Relaxed structures: Pm-3m LaZn(100) on Pnma SrSnO3(010)

5 cells of LaZn(100) on 2 of SrSnO3(010), with [02-1] along [101]; the film is strained by −3.2% and −3.2% in the plane and +4.4% along its normal. The learned potential PET-MAD placed the film on the substrate, for up to three pairs of terminations. DFT then relaxed up to 6 Å on each side of the interface, with the rest of the substrate held and the rest of the film rigid, and the same atoms of each slab alone.

The interface (20 La, 60 O, 20 Sn, 20 Sr and 20 Zn atoms), relaxed in r2SCAN+rVV10:
140
Lattice="5.7181 5.7189 0 -5.7181 5.7189 0 0 0 48" pbc="T T F"
O 2.564 2.946 6.859
O -5.422 5.806 6.858
O 0.296 5.806 6.858
O 2.564 8.664 6.859
Sr 0.093 2.667 7.034
Sr -2.945 5.524 7.034
Sr 2.773 5.524 7.034
Sr 0.093 8.386 7.034
O -1.177 4.031 8.655
O -1.682 6.889 8.658
O 4.036 6.889 8.658
O -1.177 9.75 8.655
Sn -0.009 5.705 8.871
Sn -2.849 8.565 8.873
Sn 2.87 8.565 8.873
Sn -0.009 11.425 8.871
O -4.045 4.523 9.15
O 1.673 4.523 9.15
O 1.186 1.665 9.151
O 1.186 7.384 9.151
O -2.487 2.777 10.901
Sr 0.024 3.024 10.929
O -0.372 5.635 10.901
O 5.347 5.635 10.901
Sr -2.881 5.88 10.929
Sr 2.837 5.88 10.929
O -2.487 8.496 10.901
Sr 0.024 8.742 10.929
O 1.242 1.615 12.641
O -4.101 4.475 12.641
O 1.617 4.475 12.641
O 1.242 7.334 12.641
Sn 0 0 12.923
Sn -2.859 2.859 12.923
Sn 2.859 2.86 12.923
Sn 0 5.719 12.923
O -1.242 4.103 13.205
O -1.617 6.963 13.205
O 4.101 6.963 13.205
O -1.242 9.822 13.205
Sr -0.029 2.712 14.943
O 2.479 2.93 14.943
Sr -2.83 5.571 14.943
Sr 2.888 5.571 14.943
O -5.338 5.79 14.943
O 0.38 5.79 14.943
Sr -0.029 8.431 14.943
O 2.479 8.649 14.943
O -1.242 4.103 16.681
O -1.617 6.963 16.681
O 4.101 6.963 16.681
O -1.242 9.822 16.681
Sn 0 0 16.963
Sn -2.859 2.859 16.963
Sn 2.859 2.86 16.963
Sn 0 5.719 16.963
O 1.242 1.615 17.245
O -4.101 4.475 17.245
O 1.617 4.475 17.245
O 1.242 7.334 17.245
O -2.479 2.789 18.983
Sr 0.029 3.007 18.983
O -0.38 5.648 18.983
O 5.338 5.648 18.983
Sr -2.888 5.867 18.983
Sr 2.83 5.867 18.983
O -2.479 8.508 18.983
Sr 0.029 8.726 18.983
O 1.278 7.289 20.649
O 1.275 1.605 20.733
O -4.117 4.494 20.715
O 1.593 4.442 20.823
Sn -0.012 0.013 21.008
Sn -0.002 5.738 21.003
Sn -2.826 8.582 21.005
Sn 2.825 8.586 21.003
O -1.284 4.137 21.23
O -1.591 6.986 21.218
O 4.118 7.017 21.307
O -1.244 9.85 21.305
Sr 0.151 2.789 22.836
Sr -2.857 5.647 22.867
Sr 2.889 5.544 22.983
O 2.233 8.613 22.997
O 2.663 2.833 23.076
O -5.402 5.89 23.067
O 0.299 5.878 23.061
Sr -0.222 8.37 23.142
O -1.411 4.049 24.211
Sn -2.807 2.84 24.903
O -1.97 6.727 24.943
O 1.864 4.692 25
O 3.855 6.79 25.038
Sn 0.082 0.218 25.133
Sn -0.157 5.426 25.06
O -1.124 9.679 25.052
O 0.696 2.239 25.269
Sn 2.785 2.837 25.285
O 1.203 7.64 25.535
O -2.947 3.798 26.702
La 2.379 5.825 26.91
La 0.124 9.209 27.044
La -2.189 6.002 27.354
La 0.582 2.267 27.692
La -2.54 2.946 28.842
Zn 4.569 5.838 29.338
Zn 0.502 7.154 29.449
Zn 3.229 3.244 29.454
Zn -0.116 4.632 29.518
Zn -4.274 5.378 29.642
La 0.743 1.951 31.543
La 2.071 5.361 31.518
La -1.754 6.428 31.464
La -0.299 9.605 31.617
La -2.618 3.01 31.802
Zn -0.358 4.115 33.592
Zn -3.789 5.259 33.592
Zn 4.217 6.403 33.592
Zn 0.786 7.547 33.592
Zn -2.645 8.691 33.592
La 0.786 1.828 35.542
La -2.645 2.972 35.542
La 1.93 5.259 35.542
La -1.501 6.403 35.542
La -0.358 9.834 35.542
Zn -0.351 4.116 37.487
Zn -3.782 5.26 37.487
Zn 4.223 6.404 37.487
Zn 0.792 7.547 37.487
Zn -2.639 8.691 37.487
La 0.79 1.82 39.416
La -2.641 2.964 39.416
La 1.933 5.251 39.416
La -1.498 6.395 39.416
La -0.354 9.826 39.416
Zn -0.35 4.109 41.196
Zn -3.781 5.252 41.196
Zn 4.224 6.396 41.196
Zn 0.793 7.54 41.196
Zn -2.638 8.684 41.196

The strained slab of Pm-3m LaZn(100) alone (20 La and 20 Zn atoms), relaxed in r2SCAN+rVV10:
40
Lattice="5.7181 5.7189 0 -5.7181 5.7189 0 0 0 26.88" pbc="T T F"
La 0.671 1.878 6.915
La -2.76 3.022 6.915
La 1.815 5.31 6.915
La -1.616 6.453 6.915
La -0.472 9.885 6.915
Zn 2.959 3.022 8.613
Zn -0.472 4.166 8.613
Zn -3.903 5.31 8.613
Zn 4.103 6.454 8.613
Zn 0.672 7.597 8.613
La 0.672 1.879 10.566
La -2.759 3.023 10.566
La 1.816 5.311 10.566
La -1.615 6.454 10.566
La -0.472 9.886 10.566
Zn 2.959 3.024 12.47
Zn -0.472 4.168 12.47
Zn -3.903 5.311 12.47
Zn 4.102 6.455 12.47
Zn 0.671 7.599 12.47
La 0.671 1.88 14.42
La -2.759 3.024 14.42
La 1.815 5.311 14.42
La -1.616 6.455 14.42
La -0.472 9.886 14.42
Zn 2.965 3.024 16.366
Zn -0.466 4.168 16.366
Zn -3.897 5.312 16.366
Zn 4.109 6.455 16.366
Zn 0.678 7.599 16.366
La 0.675 1.872 18.294
La -2.756 3.016 18.294
La 1.819 5.303 18.294
La -1.612 6.447 18.294
La -0.469 9.878 18.294
Zn 2.966 3.017 20.075
Zn -0.465 4.161 20.075
Zn -3.896 5.304 20.075
Zn 4.11 6.448 20.075
Zn 0.679 7.592 20.075

The strained slab of Pm-3m LaZn(100) alone (20 La and 20 Zn atoms), relaxed in r2SCAN+rVV10:
40
Lattice="5.7181 5.7189 0 -5.7181 5.7189 0 0 0 26.88" pbc="T T F"
Zn -0.839 7.351 6.633
Zn 1.024 2.505 6.845
Zn -1.701 3.487 6.843
Zn 3.036 6.479 6.843
Zn 0.042 11.22 6.844
La 3.636 3.829 8.564
La 0.421 5.158 8.56
La -3.027 6.1 8.565
La 1.363 8.605 8.557
La -0.832 1.634 8.973
Zn 1.534 2.825 10.635
Zn -2.022 4 10.636
Zn 2.518 6.164 10.635
Zn -0.829 7.353 10.559
Zn 0.36 10.704 10.635
La -0.832 1.635 12.547
La 3.743 3.922 12.547
La 0.312 5.066 12.547
La -3.119 6.21 12.547
La 1.456 8.497 12.547
Zn 1.456 2.778 14.498
Zn -1.975 3.922 14.498
Zn 2.599 6.21 14.498
Zn -0.832 7.354 14.498
Zn 0.312 10.785 14.498
La -0.833 1.631 16.375
La 3.742 3.919 16.375
La 0.311 5.063 16.375
La -3.12 6.206 16.375
La 1.454 8.494 16.375
Zn 1.458 2.772 18.389
Zn -1.973 3.916 18.389
Zn 2.601 6.203 18.389
Zn -0.83 7.347 18.389
Zn 0.314 10.778 18.389
La -0.832 1.622 20.164
La 3.743 3.91 20.164
La 0.312 5.054 20.164
La -3.119 6.197 20.164
La 1.455 8.485 20.164
